Relaxed structures from a DFT study of interstitial H in amorphous Ga-Zn oxide (Ga:Zn = 1:1)

They can include metastable forms and reference structures, such as a clean host or a free molecule. Learned potentials proposed many of the starting structures, and made any amorphous part.

A periodic cell (Ga36HO90Zn36, charge +1), relaxed in HSE06:
163
Lattice="12.6629 0 0 0 12.6629 0 0 0 12.6629" pbc="T T T"
Ga 1.216 5.202 0.034
Zn 3.932 6.486 0.084
O 12.021 12.045 0.055
O 0.998 7.02 0.175
Ga 0.559 10.659 0.308
O 6.588 1.657 0.365
Ga 3.607 9.912 0.443
Zn 7.661 12.543 0.424
Zn 2.39 0.47 0.455
O 3.596 1.99 0.527
O 2.31 11.179 0.467
O 9.263 0.964 0.554
Ga 12.298 7.894 1.041
Ga 10.89 0.406 1.159
O 11.951 1.916 1.245
O 7.879 3.98 1.349
O 8.859 6.368 1.35
O 0.421 4.154 1.375
Ga 7.065 5.771 1.399
Ga 9.615 4.639 1.617
O 6.405 8.222 1.635
Ga 7.721 9.551 1.622
O 0.374 9.472 1.692
O 7.139 11.268 1.754
O 4.064 6.486 2.043
O 3.728 9.287 2.123
O 1.501 0.612 2.194
Zn 6.838 2.548 2.189
Ga 3.826 2.253 2.327
O 11.554 6.844 2.305
Ga 0.699 2.327 2.448
O 5.146 3.493 2.432
O 9.287 9.206 2.568
Ga 4.92 8.003 2.708
O 10.488 12.192 2.715
O 4.345 0.527 2.878
O 2.371 3.069 3.045
O 10.577 4.197 3.038
Zn 12.313 5.17 2.983
Zn 9.822 7.331 2.994
Zn 1.877 9.335 2.951
Ga 4.577 5.083 3.135
O 6.388 5.745 3.116
Zn 6.098 12.238 3.142
Ga 2.667 12.61 3.444
O 7.332 1.191 3.51
Ga 10.154 10.533 3.514
Zn 9.114 0.415 3.845
O 2.558 10.848 3.983
O 12.657 2.46 4.172
O 1.378 8.097 4.347
O 8.888 6.445 4.367
Ga 7.527 5.313 4.538
O 4.943 8.274 4.537
O 11.521 10.02 4.6
O 5.988 11.018 4.614
Zn 10.119 3.299 4.696
O 8.068 3.576 4.695
O 3.704 5.255 4.7
O 8.893 11.287 4.651
Zn 1.629 3.437 4.845
O 0.636 5.242 4.766
Zn 4.286 10.204 4.827
O 2.355 0.608 5.117
Zn 2.272 6.522 5.058
Ga 6.996 2.143 5.151
Ga 12.479 8.54 5.152
Zn 12.291 1.012 5.276
O 10.235 1.341 5.294
O 5.277 2.571 5.394
O 11.204 7.243 5.373
Ga 7.5 10.553 5.567
O 7.735 8.708 5.823
Zn 1.839 11.456 5.778
Ga 6.141 7.737 5.859
Zn 3.854 1.391 5.981
Ga 11.985 5.68 5.995
O 6.538 5.935 5.974
Zn 9.283 7.442 5.97
Zn 4.376 4.198 6.181
O 10.801 4.304 6.233
O 0.135 12.177 6.34
O 7.649 0.942 6.414
O 2.647 3.105 6.452
Zn 11.454 10.724 6.5
O 3.306 10.418 6.567
Ga 9.457 0.629 6.838
O 12.631 9.149 6.938
O 2.585 6.991 6.961
O 4.642 0.143 7.233
O 7.18 11.075 7.31
O 10.022 11.613 7.33
Zn 3.37 8.652 7.375
O 5.431 8.233 7.508
Ga 6.42 0.069 7.624
Ga 9.825 4.687 7.719
Zn 6.812 4.889 7.651
O 9.286 6.481 7.715
O 8.302 3.724 7.789
O 12.273 6.146 7.753
O 5.063 4.214 7.954
Zn 0.633 0.132 8.129
O 0.323 2.102 8.112
Ga 1.878 3.039 8.096
Ga 3.779 11.324 8.159
Ga 12.358 7.929 8.303
Zn 6.563 9.621 8.451
O 9.763 1.291 8.585
Ga 2.315 6.347 8.624
O 2.413 12.369 8.823
O 6.553 1.268 9.033
Zn 5.156 2.597 8.966
O 1.698 4.642 8.964
Zn 5.352 6.947 9.045
H 9.212 9.157 8.983
Zn 8.163 2.317 9.123
O 3.208 9.586 9.1
Zn 11.393 2.238 9.213
O 5.359 11.096 9.205
Zn 10.295 11.944 9.212
Ga 8.572 7.011 9.316
O 11.01 8.521 9.345
O 8.324 8.88 9.294
O 3.154 2.483 9.367
O 10.728 4.253 9.352
O 7.007 5.987 9.37
O 1.01 7.327 9.55
Zn 12.561 5.17 9.562
O 12.139 12.36 9.571
O 3.753 6.275 9.75
Ga 2.84 0.855 10.158
O 5.875 8.425 10.338
Zn 3.432 4.395 10.42
Ga 4.273 9.275 10.502
O 10.128 10.791 10.729
O 8.224 3.506 10.833
Ga 5.633 11.883 10.833
O 5.221 3.476 10.903
Ga 9.743 4.581 10.9
Zn 6.628 4.814 10.939
O 9.285 6.354 10.885
Ga 11.357 9.434 10.884
O 4.488 0.634 11.026
Zn 8.37 10.276 11.098
Ga 12.452 0.39 11.194
O 11.523 1.98 11.168
Zn 1.51 8.103 11.241
O 7.356 11.87 11.291
O 1.547 0.854 11.423
O 0.051 4.54 11.422
O 0.457 9.768 11.358
O 4.8 10.522 11.85
O 3.39 8.357 11.977
Ga 5.054 2.091 12.108
Zn 6.437 8.001 12.134
O 2.936 4.975 12.207
O 11.05 8.416 12.44
Zn 8.391 2.506 12.494
Ga 11.943 3.211 12.536
O 6.149 6.058 12.482
Zn 9.423 7.485 12.49
O 8.097 8.976 12.496
O 10.273 4.099 12.622

A periodic cell (Ga36HO90Zn36, charge +1), relaxed in r2SCAN:
163
Lattice="12.6629 0 0 0 12.6629 0 0 0 12.6629" pbc="T T T"
Ga 1.236 5.185 0.038
Zn 3.962 6.489 0.08
O 0.966 7.001 0.167
O 6.6 1.62 0.335
Ga 0.532 10.641 0.304
Zn 7.686 12.501 0.373
Zn 2.39 0.465 0.464
O 9.271 0.946 0.501
O 3.594 1.981 0.513
Ga 3.596 9.932 0.464
O 2.274 11.185 0.47
Ga 10.89 0.396 1.142
Ga 12.296 7.876 1.076
O 11.967 1.896 1.2
O 7.91 3.923 1.342
O 0.425 4.141 1.378
Ga 7.067 5.671 1.411
O 8.844 6.342 1.381
Ga 9.642 4.624 1.613
Ga 7.729 9.568 1.643
O 6.376 8.269 1.665
O 0.356 9.471 1.712
O 7.164 11.293 1.756
O 4.038 6.493 2.05
O 1.48 0.611 2.194
Zn 6.845 2.504 2.161
O 3.711 9.317 2.155
Ga 3.841 2.254 2.316
O 11.54 6.814 2.321
Ga 0.702 2.343 2.428
O 5.167 3.5 2.374
O 9.291 9.189 2.594
Ga 4.892 8.01 2.731
O 10.497 12.192 2.704
O 4.334 0.522 2.876
O 2.389 3.076 3.036
O 10.598 4.168 3.034
Zn 12.327 5.15 2.986
Zn 9.816 7.312 3.023
Zn 1.861 9.353 2.965
Ga 4.568 5.073 3.123
O 6.38 5.741 3.123
Zn 6.08 12.24 3.11
O 7.325 1.177 3.497
Ga 10.165 10.531 3.515
Ga 2.647 12.622 3.457
Zn 9.113 0.424 3.813
O 2.526 10.861 4.009
O 0.004 2.474 4.162
O 8.894 6.426 4.4
O 1.384 8.111 4.365
Ga 7.512 5.314 4.557
O 4.888 8.259 4.567
O 11.536 10.039 4.612
O 5.962 10.994 4.558
O 8.892 11.301 4.633
Zn 10.108 3.3 4.691
O 8.064 3.575 4.673
O 0.654 5.243 4.741
O 3.69 5.234 4.693
Zn 1.653 3.448 4.836
Zn 4.259 10.202 4.825
Zn 2.291 6.533 5.046
O 2.325 0.626 5.134
Ga 6.971 2.157 5.122
Ga 12.481 8.548 5.172
Zn 12.331 1.023 5.268
O 10.244 1.351 5.257
O 5.242 2.577 5.334
O 11.202 7.247 5.361
Ga 7.481 10.552 5.514
O 7.71 8.707 5.794
Zn 1.827 11.466 5.812
Ga 6.113 7.732 5.875
Zn 3.836 1.408 5.991
Ga 11.989 5.67 5.963
O 6.498 5.923 5.984
Zn 9.276 7.468 5.981
Zn 4.396 4.214 6.179
O 10.796 4.301 6.228
O 7.635 0.988 6.408
O 0.117 12.187 6.357
O 2.651 3.114 6.453
Zn 11.422 10.738 6.5
O 3.301 10.423 6.578
Ga 9.445 0.668 6.795
O 2.608 6.992 6.945
O 12.595 9.159 6.974
O 7.154 11.108 7.239
O 4.623 0.178 7.262
O 10 11.654 7.308
Zn 3.384 8.651 7.393
O 5.423 8.243 7.532
Ga 6.417 0.088 7.607
Ga 9.817 4.736 7.711
Zn 6.812 4.927 7.691
O 12.333 6.107 7.717
O 9.298 6.525 7.71
O 8.306 3.741 7.765
O 5.081 4.172 7.944
O 0.326 2.082 8.143
Ga 1.885 3.03 8.1
Zn 0.611 0.111 8.156
Ga 3.783 11.318 8.176
Ga 12.394 7.875 8.292
Zn 6.639 9.622 8.37
O 9.775 1.335 8.566
Ga 2.38 6.324 8.61
O 2.394 12.348 8.84
Zn 5.167 2.569 8.965
O 1.73 4.633 8.977
O 6.578 1.245 9.057
Zn 8.149 2.356 9.107
Zn 5.416 6.996 9.113
O 3.197 9.581 9.12
Zn 11.389 2.341 9.195
O 5.377 11.062 9.198
Zn 10.295 12.1 9.164
Ga 8.629 7.164 9.315
O 8.197 8.931 9.3
O 3.167 2.471 9.366
O 10.735 4.302 9.35
O 7.063 6.011 9.368
O 1.061 7.291 9.547
O 11.055 8.223 9.456
Zn 12.593 5.197 9.564
H 9.756 9.88 9.579
O 12.137 12.248 9.606
O 3.806 6.255 9.75
Ga 2.839 0.849 10.161
O 10.028 10.482 10.323
Zn 3.453 4.387 10.421
O 5.823 8.371 10.505
Ga 4.269 9.293 10.53
O 8.226 3.518 10.818
Ga 5.653 11.896 10.811
O 5.241 3.48 10.891
Ga 9.722 4.635 10.89
Zn 6.63 4.849 10.907
O 9.261 6.399 10.91
Ga 11.419 9.242 10.901
Zn 8.074 10.048 10.921
O 4.502 0.643 11.003
O 11.496 1.966 11.128
Ga 12.454 0.393 11.181
Zn 1.555 8.06 11.239
O 7.394 11.795 11.252
O 1.539 0.866 11.433
O 0.098 4.503 11.403
O 0.466 9.721 11.357
O 4.768 10.578 11.862
O 3.368 8.368 12.018
Ga 5.062 2.096 12.098
O 2.961 4.977 12.211
Zn 6.398 7.975 12.272
Zn 8.396 2.492 12.455
Ga 11.941 3.2 12.498
O 6.133 6.004 12.519
Zn 9.387 7.477 12.532
O 11.008 8.451 12.523
O 8.097 8.976 12.531
O 10.289 4.118 12.601
O 11.944 11.987 12.655

A periodic cell (Ga36HO90Zn36, charge +1), relaxed in HSE06:
163
Lattice="12.6629 0 0 0 12.6629 0 0 0 12.6629" pbc="T T T"
Ga 1.222 5.184 0.037
Zn 3.942 6.486 0.098
O 0.959 6.997 0.167
O 6.603 1.625 0.33
Ga 0.531 10.64 0.308
Zn 7.687 12.503 0.365
Zn 2.398 0.461 0.457
O 9.282 0.935 0.479
O 3.607 1.977 0.504
Ga 3.584 9.924 0.461
O 2.269 11.178 0.476
Ga 10.891 0.396 1.14
Ga 12.293 7.876 1.073
O 11.967 1.894 1.205
O 7.919 3.915 1.347
O 0.42 4.138 1.374
Ga 7.074 5.654 1.41
O 8.845 6.329 1.376
Ga 9.645 4.62 1.612
Ga 7.729 9.571 1.639
O 6.371 8.286 1.668
O 0.355 9.466 1.705
O 7.169 11.294 1.75
O 4.054 6.494 2.059
O 3.701 9.303 2.144
O 1.497 0.615 2.188
Zn 6.83 2.505 2.157
Ga 3.833 2.256 2.304
O 11.537 6.817 2.316
Ga 0.703 2.333 2.43
O 5.155 3.5 2.381
O 9.288 9.197 2.589
Ga 4.894 8.018 2.729
O 10.492 12.191 2.698
O 4.336 0.527 2.857
O 2.385 3.073 3.024
O 10.59 4.171 3.037
Zn 12.32 5.151 2.985
Zn 9.809 7.316 3.013
Zn 1.857 9.35 2.97
Ga 4.574 5.075 3.129
O 6.389 5.726 3.117
Zn 6.086 12.242 3.108
Ga 2.661 12.62 3.445
O 7.33 1.187 3.499
Ga 10.161 10.534 3.511
Zn 9.114 0.419 3.823
O 2.538 10.863 3.998
O 0.017 2.459 4.159
O 8.887 6.442 4.398
O 1.369 8.107 4.365
Ga 7.514 5.325 4.556
O 4.906 8.27 4.56
O 11.527 10.034 4.605
O 5.967 11.009 4.566
O 8.889 11.296 4.629
Zn 10.091 3.32 4.705
O 8.055 3.587 4.686
O 0.645 5.24 4.749
O 3.694 5.237 4.692
Zn 1.652 3.442 4.829
Zn 4.268 10.207 4.831
O 2.35 0.619 5.118
Ga 6.976 2.159 5.121
Zn 2.279 6.528 5.058
Ga 12.471 8.546 5.172
Zn 12.305 1.021 5.271
O 10.237 1.358 5.264
O 5.25 2.566 5.334
O 11.201 7.247 5.369
Ga 7.481 10.56 5.518
O 7.706 8.72 5.805
Zn 1.844 11.475 5.798
Ga 6.117 7.74 5.876
Zn 3.846 1.399 5.992
Ga 11.986 5.675 5.969
O 6.512 5.94 5.981
Zn 9.271 7.466 5.989
Zn 4.389 4.192 6.172
O 10.792 4.313 6.237
O 7.641 0.996 6.407
O 0.133 12.191 6.356
O 2.643 3.103 6.454
Zn 11.438 10.746 6.489
O 3.308 10.427 6.582
Ga 9.445 0.673 6.802
O 2.594 7.002 6.952
O 12.591 9.154 6.967
O 7.159 11.122 7.24
O 4.631 0.174 7.27
O 10.014 11.665 7.299
Zn 3.387 8.656 7.399
O 5.424 8.245 7.529
Ga 6.422 0.099 7.604
Ga 9.822 4.743 7.722
Zn 6.816 4.929 7.683
O 12.327 6.116 7.718
O 9.293 6.525 7.721
O 8.316 3.753 7.777
O 5.093 4.163 7.929
Ga 1.884 3.028 8.101
Zn 0.614 0.108 8.164
O 0.332 2.078 8.154
Ga 3.788 11.316 8.178
Ga 12.393 7.88 8.289
Zn 6.645 9.626 8.36
O 9.778 1.333 8.567
Ga 2.365 6.32 8.606
O 2.406 12.351 8.837
O 6.584 1.256 9.044
Zn 5.164 2.574 8.969
O 1.718 4.631 8.964
Zn 8.158 2.359 9.107
Zn 5.408 7.004 9.119
O 3.197 9.582 9.125
Zn 11.392 2.334 9.204
O 5.372 11.049 9.202
Zn 10.3 12.09 9.157
Ga 8.605 7.157 9.316
O 8.186 8.923 9.311
O 3.162 2.473 9.368
O 10.737 4.301 9.355
O 7.049 6.011 9.367
O 11.065 8.253 9.447
O 1.054 7.288 9.545
Zn 12.593 5.203 9.568
H 9.763 9.867 9.592
O 12.134 12.258 9.614
O 3.796 6.245 9.729
Ga 2.846 0.849 10.156
O 10.024 10.477 10.326
Zn 3.452 4.392 10.424
O 5.806 8.364 10.52
Ga 4.264 9.294 10.533
O 8.235 3.52 10.824
Ga 5.642 11.881 10.811
O 5.239 3.479 10.894
Ga 9.726 4.633 10.892
Zn 6.635 4.844 10.911
O 9.26 6.393 10.899
Ga 11.419 9.243 10.903
Zn 8.081 10.045 10.93
O 4.509 0.641 10.992
O 11.518 1.967 11.137
Ga 12.463 0.393 11.187
Zn 1.546 8.06 11.239
O 7.376 11.783 11.255
O 1.55 0.847 11.425
O 0.086 4.507 11.409
O 0.458 9.721 11.367
O 4.747 10.579 11.861
O 3.361 8.368 12.016
Ga 5.068 2.089 12.088
O 2.944 4.984 12.209
Zn 6.401 7.967 12.279
Zn 8.4 2.493 12.463
Ga 11.942 3.201 12.507
O 6.144 6 12.528
Zn 9.387 7.469 12.524
O 11.011 8.438 12.514
O 8.098 8.968 12.536
O 10.29 4.116 12.602
O 11.955 11.992 12.661

A periodic cell (Ga36HO90Zn36, charge +1), relaxed in r2SCAN:
163
Lattice="12.6629 0 0 0 12.6629 0 0 0 12.6629" pbc="T T T"
Ga 1.251 5.178 0.065
Zn 3.864 6.596 0.117
O 12.037 12.044 0.133
O 1.049 7.004 0.195
O 6.581 1.641 0.358
Ga 0.602 10.692 0.443
Zn 7.703 12.518 0.373
Zn 2.336 0.524 0.459
O 3.558 2.027 0.51
Ga 3.636 9.979 0.486
O 9.245 1.011 0.576
O 2.334 11.244 0.649
Ga 12.352 7.86 1.089
Ga 10.881 0.455 1.162
O 11.919 1.986 1.246
O 7.9 3.973 1.339
O 0.433 4.207 1.439
Ga 7.072 5.768 1.419
O 8.87 6.377 1.355
Ga 9.643 4.649 1.578
Ga 7.72 9.57 1.596
O 6.418 8.216 1.659
O 7.151 11.294 1.746
O 0.372 9.455 1.767
O 4.047 6.51 2.07
O 1.456 0.693 2.204
Zn 6.845 2.548 2.171
O 3.777 9.326 2.161
Ga 3.811 2.277 2.324
Ga 0.685 2.432 2.44
O 5.152 3.503 2.404
O 11.582 6.87 2.379
O 9.284 9.208 2.546
Ga 4.938 8.008 2.738
O 10.476 12.207 2.696
O 4.314 0.544 2.868
O 10.593 4.24 3.019
Zn 9.82 7.338 2.987
Zn 1.931 9.317 2.954
O 2.385 3.126 3.073
Ga 4.569 5.085 3.138
Zn 12.326 5.213 3.07
O 6.388 5.739 3.139
Zn 6.074 12.274 3.088
Ga 2.624 12.625 3.425
O 7.327 1.203 3.498
Ga 10.136 10.546 3.475
Zn 9.105 0.431 3.808
O 2.53 10.862 3.984
O 12.631 2.555 4.177
O 1.386 8.061 4.296
O 8.877 6.484 4.371
O 11.514 10.015 4.541
Zn 10.23 3.251 4.614
Ga 7.547 5.316 4.564
O 4.89 8.291 4.567
O 5.961 11.065 4.57
O 8.124 3.586 4.718
O 3.694 5.254 4.717
O 8.911 11.306 4.666
Zn 4.273 10.234 4.805
Zn 1.633 3.511 4.868
O 0.595 5.285 4.896
O 2.299 0.616 5.111
Ga 7.013 2.173 5.135
Zn 2.277 6.533 5.079
Ga 12.486 8.532 5.086
O 10.278 1.322 5.218
Zn 12.418 1.064 5.266
O 5.278 2.562 5.368
O 11.176 7.274 5.369
Ga 7.467 10.589 5.526
O 7.678 8.748 5.786
Zn 1.814 11.428 5.778
Zn 3.828 1.393 5.948
Zn 9.245 7.547 5.927
Ga 6.094 7.766 5.883
O 6.524 5.969 5.976
Ga 11.904 5.732 6.112
Zn 4.392 4.184 6.173
O 10.827 4.24 6.24
O 0.118 12.182 6.304
O 7.683 0.977 6.41
O 2.674 3.079 6.436
Zn 11.417 10.764 6.369
O 3.319 10.452 6.564
Ga 9.515 0.665 6.792
O 0.06 9.243 6.829
O 2.496 7.066 6.968
O 4.627 0.208 7.266
O 7.128 11.106 7.265
Zn 3.352 8.689 7.397
O 10.066 11.679 7.361
O 5.388 8.245 7.544
Ga 6.426 0.108 7.566
Ga 9.903 3.813 7.724
Zn 6.735 5.035 7.682
O 8.126 3.802 7.834
O 9.317 6.769 7.761
O 11.926 6.393 7.866
H 10.297 6.652 7.922
O 0.34 2.037 8.042
O 5.039 4.189 7.954
Zn 0.622 0.071 8.103
Ga 1.843 3.054 8.057
O 9.861 1.894 8.187
Ga 3.767 11.356 8.162
Ga 12.475 8.153 8.304
Zn 6.608 9.637 8.447
O 1.41 4.72 8.628
Ga 2.27 6.329 8.607
O 2.398 12.419 8.812
Zn 5.13 2.585 8.962
O 6.536 1.22 9.061
Zn 8.032 2.371 9.147
Zn 5.265 6.984 9.112
O 3.108 9.623 9.115
Zn 10.52 11.134 9.119
O 5.304 11.032 9.24
Zn 11.507 1.996 9.271
O 11.283 9.122 9.266
O 3.071 2.603 9.435
O 10.74 4.212 9.378
O 6.969 6.062 9.385
Ga 8.45 7.23 9.358
O 8.166 9.012 9.392
O 11.985 12.449 9.498
Zn 12.459 5.214 9.559
O 0.999 7.363 9.563
O 3.683 6.16 9.732
Ga 2.795 0.912 10.158
Zn 3.498 4.366 10.513
O 5.701 8.35 10.456
Ga 4.235 9.401 10.505
O 8.197 3.534 10.824
Ga 9.691 4.654 10.838
O 9.316 6.447 10.82
Ga 5.656 11.948 10.8
O 5.265 3.464 10.892
Zn 6.614 4.869 10.946
Zn 8.346 10.214 10.938
O 4.474 0.691 10.97
O 10.169 10.823 10.985
Ga 11.402 9.469 11.072
Ga 12.383 0.272 11.201
O 11.479 1.897 11.2
Zn 1.524 8.133 11.259
O 7.377 11.86 11.257
O 1.488 0.777 11.407
O 0.158 4.472 11.399
O 0.518 9.817 11.485
O 4.76 10.637 11.863
O 3.35 8.438 12.025
Ga 5.048 2.097 12.119
Zn 6.412 8.007 12.176
O 2.994 4.989 12.268
O 11.104 8.272 12.444
Zn 8.371 2.527 12.48
Ga 11.922 3.205 12.473
O 6.163 6.048 12.502
Zn 9.383 7.503 12.486
O 8.085 8.987 12.489
O 10.293 4.171 12.556

A periodic cell (Ga36HO90Zn36, charge +1), relaxed in HSE06:
163
Lattice="12.6629 0 0 0 12.6629 0 0 0 12.6629" pbc="T T T"
Ga 1.204 5.118 0.069
O 12.031 12.04 0.127
O 1.103 6.982 0.198
Zn 3.39 6.785 0.296
Zn 2.311 0.566 0.447
O 6.581 1.646 0.353
Ga 0.597 10.698 0.438
Zn 7.71 12.516 0.358
O 3.562 2.049 0.493
Ga 3.619 10.047 0.488
O 9.258 0.997 0.572
O 2.309 11.287 0.65
Ga 12.378 7.848 1.077
Ga 10.89 0.451 1.159
O 11.935 1.984 1.22
O 7.981 3.908 1.391
Ga 7.157 5.671 1.429
O 8.94 6.331 1.38
O 0.44 4.217 1.489
Ga 9.714 4.614 1.586
Ga 7.733 9.572 1.587
O 6.402 8.27 1.663
O 0.394 9.443 1.739
O 7.178 11.299 1.745
O 4.031 6.546 2.108
O 3.749 9.315 2.127
O 1.464 0.723 2.201
Zn 6.832 2.53 2.171
Ga 3.812 2.293 2.307
Ga 0.691 2.455 2.439
O 5.155 3.515 2.391
O 11.622 6.884 2.386
O 9.295 9.21 2.54
Ga 4.944 8.042 2.738
O 10.492 12.205 2.695
O 4.32 0.554 2.826
O 10.631 4.238 3.047
Zn 9.842 7.332 2.983
Zn 1.924 9.328 2.97
O 2.4 3.131 3.075
Ga 4.58 5.098 3.124
Zn 12.352 5.232 3.101
O 6.409 5.723 3.114
Zn 6.081 12.274 3.078
Ga 2.641 12.643 3.404
O 7.335 1.204 3.506
Ga 10.139 10.544 3.467
Zn 9.107 0.418 3.801
O 2.552 10.88 3.965
O 12.656 2.54 4.175
O 1.379 8.063 4.3
O 8.874 6.497 4.368
O 11.514 10.007 4.529
Zn 10.199 3.272 4.635
Ga 7.546 5.333 4.56
O 4.906 8.316 4.565
O 5.964 11.083 4.572
O 8.115 3.603 4.736
O 3.718 5.266 4.708
O 8.913 11.298 4.655
Zn 4.281 10.249 4.825
Zn 1.641 3.49 4.873
O 0.606 5.281 4.926
O 2.336 0.618 5.09
Ga 7.019 2.176 5.132
Zn 2.282 6.531 5.087
Ga 12.477 8.522 5.086
Zn 12.374 1.051 5.244
O 10.269 1.322 5.214
O 5.287 2.552 5.352
O 11.176 7.262 5.366
Ga 7.466 10.597 5.519
O 7.665 8.763 5.799
Zn 1.839 11.454 5.754
Zn 9.235 7.549 5.928
Ga 6.088 7.776 5.892
Zn 3.843 1.392 5.956
O 6.533 5.988 5.968
Ga 11.902 5.728 6.12
Zn 4.395 4.169 6.157
O 10.829 4.237 6.253
O 0.136 12.187 6.29
O 7.686 0.987 6.41
O 2.679 3.069 6.449
Zn 11.435 10.77 6.354
O 3.315 10.457 6.574
Ga 9.509 0.654 6.783
O 0.033 9.228 6.827
O 2.49 7.083 6.968
O 4.631 0.195 7.267
O 7.134 11.127 7.255
O 10.076 11.679 7.349
Zn 3.353 8.695 7.418
Ga 6.426 0.122 7.56
O 5.385 8.248 7.554
Ga 9.915 3.8 7.733
Zn 6.747 5.036 7.671
O 9.306 6.794 7.764
O 8.147 3.816 7.86
O 5.063 4.178 7.926
O 11.893 6.392 7.865
H 10.278 6.657 7.918
Zn 0.64 0.064 8.096
O 0.366 2.023 8.072
Ga 1.854 3.058 8.071
O 9.861 1.883 8.169
Ga 3.769 11.356 8.17
Ga 12.443 8.142 8.294
Zn 6.614 9.649 8.413
O 1.369 4.726 8.571
Ga 2.251 6.316 8.584
O 2.414 12.428 8.82
O 6.53 1.228 9.05
Zn 5.119 2.607 8.978
Zn 8.038 2.361 9.141
O 3.11 9.629 9.134
Zn 10.52 11.107 9.11
Zn 11.502 1.944 9.247
Zn 5.261 6.999 9.156
O 5.301 11.017 9.247
O 11.271 9.112 9.273
O 10.743 4.191 9.384
O 6.961 6.065 9.373
Ga 8.436 7.225 9.363
O 8.122 8.997 9.406
O 3.067 2.627 9.456
Zn 12.447 5.193 9.54
O 0.98 7.356 9.538
O 11.993 12.412 9.482
O 3.66 6.149 9.695
Ga 2.793 0.933 10.156
O 5.653 8.32 10.541
Ga 4.241 9.425 10.521
Zn 3.545 4.426 10.592
O 8.22 3.504 10.823
Ga 9.689 4.643 10.831
O 9.329 6.433 10.801
Ga 5.651 11.96 10.789
O 5.273 3.475 10.9
Zn 6.662 4.855 10.94
O 4.476 0.705 10.959
Zn 8.317 10.189 10.957
O 10.142 10.801 10.979
Ga 11.365 9.453 11.079
Ga 12.382 0.232 11.181
O 11.448 1.836 11.171
Zn 1.483 8.2 11.183
O 7.364 11.854 11.252
O 1.473 0.782 11.388
O 0.147 4.416 11.399
O 0.471 9.844 11.477
O 4.741 10.677 11.863
O 3.249 8.541 12.025
Ga 5.054 2.099 12.113
Zn 6.403 7.935 12.237
O 2.962 5.033 12.319
Ga 11.889 3.136 12.415
O 11.132 8.211 12.421
Zn 8.383 2.521 12.494
O 10.304 4.15 12.543
O 6.405 5.995 12.492
Zn 9.385 7.465 12.489
O 8.099 8.955 12.5
